Relaxed surfaces of MnCuAl2 (I4/mmm)

Miller indices refer to the conventional cell with roughly a = 4.0 Å, c = 6.8 Å. A slab's termination, or an adsorbate's site, needn't be the most stable one. Unless it was free, the lattice is the bulk crystal's, which may come from another functional.

A (112) slab (24 Al, 12 Cu and 12 Mn atoms), relaxed in r2SCAN:
48
Lattice="5.6333 0 0 0 8.8122 0 0 0 25.1099" pbc="T T F"
Mn 2.817 1.716 6.98
Mn 2.817 6.122 6.98
Al 1.399 3.945 7.073
Al 4.234 3.945 7.073
Al 1.399 8.351 7.073
Al 4.234 8.351 7.073
Cu 0 1.771 7.251
Cu 0 6.178 7.251
Al 1.423 2.19 9.285
Al 4.21 2.19 9.285
Mn 0 4.369 9.299
Al 1.423 6.596 9.285
Al 4.21 6.596 9.285
Mn 0 8.775 9.299
Cu 2.817 0.01 9.376
Cu 2.817 4.417 9.376
Al 1.397 0.383 11.482
Al 4.237 0.383 11.482
Cu 0 2.592 11.471
Mn 2.817 2.575 11.459
Al 1.397 4.79 11.482
Al 4.237 4.79 11.482
Cu 0 6.999 11.471
Mn 2.817 6.981 11.459
Cu 2.817 0.818 13.639
Al 1.42 3.027 13.628
Al 4.213 3.027 13.628
Cu 2.817 5.224 13.639
Al 1.42 7.433 13.628
Al 4.213 7.433 13.628
Mn 0 0.836 13.651
Mn 0 5.242 13.651
Cu 0 3.4 15.734
Cu 0 7.806 15.734
Al 1.393 1.22 15.825
Al 4.24 1.22 15.825
Mn 2.817 3.448 15.811
Al 1.393 5.627 15.825
Al 4.24 5.627 15.825
Mn 2.817 7.854 15.811
Cu 2.817 1.639 17.859
Cu 2.817 6.045 17.859
Al 1.418 3.872 18.037
Al 4.216 3.872 18.037
Al 1.418 8.278 18.037
Al 4.216 8.278 18.037
Mn 0 1.695 18.13
Mn 0 6.101 18.13

A (100) slab (12 Al, 6 Cu and 6 Mn atoms), relaxed in r2SCAN:
24
Lattice="3.9833 0 0 0 6.7765 0 0 0 24.2383" pbc="T T F"
Mn 1.992 3.388 6.911
Al 0 1.603 7.06
Al 0 5.173 7.06
Cu 1.992 0 7.343
Al 1.992 1.76 9.116
Cu 0 3.388 9.107
Al 1.992 5.017 9.116
Mn 0 0 9.167
Cu 1.992 0 11.1
Al 0 1.72 11.115
Al 0 5.056 11.115
Mn 1.992 3.388 11.173
Mn 0 0 13.066
Al 1.992 1.668 13.124
Cu 0 3.388 13.138
Al 1.992 5.109 13.124
Cu 1.992 0 15.131
Al 0 1.629 15.123
Mn 1.992 3.388 15.071
Al 0 5.148 15.123
Cu 0 3.388 16.896
Al 1.992 1.786 17.179
Al 1.992 4.99 17.179
Mn 0 0 17.326

A (114) slab (32 Al, 16 Cu and 16 Mn atoms, net moment 2 μB), relaxed in r2SCAN:
64
Lattice="5.6333 0 0 0 13.1475 0 0 0 25.8941" pbc="T T F"
Al 1.44 0.527 7.33
Al 4.193 0.527 7.33
Mn 2.817 2.662 7.535
Mn 0 8.663 7.764
Cu 0 2.522 7.968
Cu 2.817 9.104 8.166
Al 1.391 11.029 8.467
Al 4.242 11.029 8.467
Al 1.381 4.563 8.564
Al 4.252 4.563 8.564
Mn 2.817 6.656 9.04
Mn 0 12.999 9.295
Cu 0 6.556 9.385
Cu 2.817 13.087 9.482
Al 1.422 2.042 9.961
Al 4.211 2.042 9.961
Al 1.401 8.618 10.106
Al 4.232 8.618 10.106
Mn 2.817 10.696 10.721
Mn 0 4.094 10.756
Cu 2.817 4.134 10.792
Cu 0 10.698 10.774
Al 1.43 6.21 11.448
Al 4.203 6.21 11.448
Al 1.393 12.771 11.538
Al 4.24 12.771 11.538
Cu 0 1.719 12.161
Mn 2.817 1.728 12.153
Mn 0 8.285 12.246
Cu 2.817 8.327 12.291
Al 1.4 3.812 12.949
Al 4.234 3.812 12.949
Al 1.417 10.415 12.945
Al 4.216 10.415 12.945
Cu 0 5.9 13.603
Mn 2.817 5.942 13.648
Mn 0 12.498 13.741
Cu 2.817 12.507 13.733
Al 1.423 1.456 14.356
Al 4.21 1.456 14.356
Al 1.386 8.017 14.447
Al 4.247 8.017 14.447
Cu 2.817 3.529 15.12
Cu 0 10.093 15.102
Mn 2.817 10.133 15.138
Mn 0 3.531 15.173
Al 1.415 5.609 15.788
Al 4.218 5.609 15.788
Al 1.395 12.185 15.933
Al 4.239 12.185 15.933
Cu 0 1.14 16.412
Cu 2.817 7.671 16.509
Mn 2.817 1.227 16.599
Mn 0 7.57 16.854
Al 1.436 9.663 17.33
Al 4.198 9.663 17.33
Al 1.426 3.198 17.427
Al 4.208 3.198 17.427
Cu 0 5.123 17.728
Cu 2.817 11.705 17.927
Mn 2.817 5.564 18.13
Mn 0 11.564 18.359
Al 1.377 0.552 18.565
Al 4.257 0.552 18.565

A (213) slab (32 Al, 16 Cu and 16 Mn atoms), relaxed in r2SCAN:
64
Lattice="8.907 0 0 -1.7814 8.6303 0 0 0 25.4701" pbc="T T F"
Cu 8.263 1.711 7.52
Al 0.079 4.139 7.514
Al -0.793 8.472 7.478
Mn 1 6.605 7.613
Mn 1.877 2.287 7.748
Al 2.713 4.704 8.144
Al 3.587 0.357 8.172
Cu 3.543 7.088 8.63
Al 6.18 0.952 8.722
Cu 4.385 2.772 8.704
Al 5.336 5.227 8.789
Mn 6.16 7.734 9.03
Mn 7.106 3.352 9.184
Al -0.939 5.821 9.347
Al 0.051 1.412 9.751
Cu 0.878 3.828 10.028
Cu -0.002 8.119 10
Al 1.764 6.287 10.239
Al 2.662 1.943 10.356
Mn 4.487 0.118 10.624
Mn 3.569 4.435 10.635
Al 4.483 6.854 10.936
Al 5.371 2.523 11.033
Cu 6.256 4.954 11.302
Cu 7.111 0.637 11.382
Al 7.102 7.429 11.609
Al 8 3.073 11.723
Mn -0.039 5.546 11.943
Mn 0.884 1.217 12.142
Al 1.769 3.655 12.397
Al 0.898 7.968 12.376
Cu 2.666 6.08 12.689
Cu 3.568 1.74 12.78
Al 4.466 4.164 13.072
Al 3.555 8.482 13.093
Mn 5.35 6.602 13.327
Mn 6.273 2.273 13.527
Al 7.142 4.746 13.747
Al 8.039 0.391 13.861
Cu -0.877 7.182 14.087
Cu -0.022 2.865 14.167
Al 0.864 5.296 14.437
Al 1.752 0.965 14.534
Mn 2.666 3.384 14.835
Mn 1.747 7.701 14.845
Al 3.572 5.876 15.113
Al 4.47 1.532 15.231
Cu 5.357 3.991 15.442
Cu 4.455 8.33 15.47
Al 6.183 6.407 15.718
Al 7.174 1.998 16.122
Mn -0.872 4.467 16.285
Mn 0.074 0.085 16.439
Al 0.899 2.592 16.681
Al 0.055 6.867 16.748
Cu 2.691 0.731 16.839
Cu 1.849 5.047 16.766
Al 3.521 3.115 17.326
Al 2.648 7.462 17.298
Mn 4.358 5.533 17.721
Mn 5.234 1.215 17.857
Cu 6.878 6.109 17.949
Al 6.156 3.68 17.955
Al 5.246 7.978 17.992
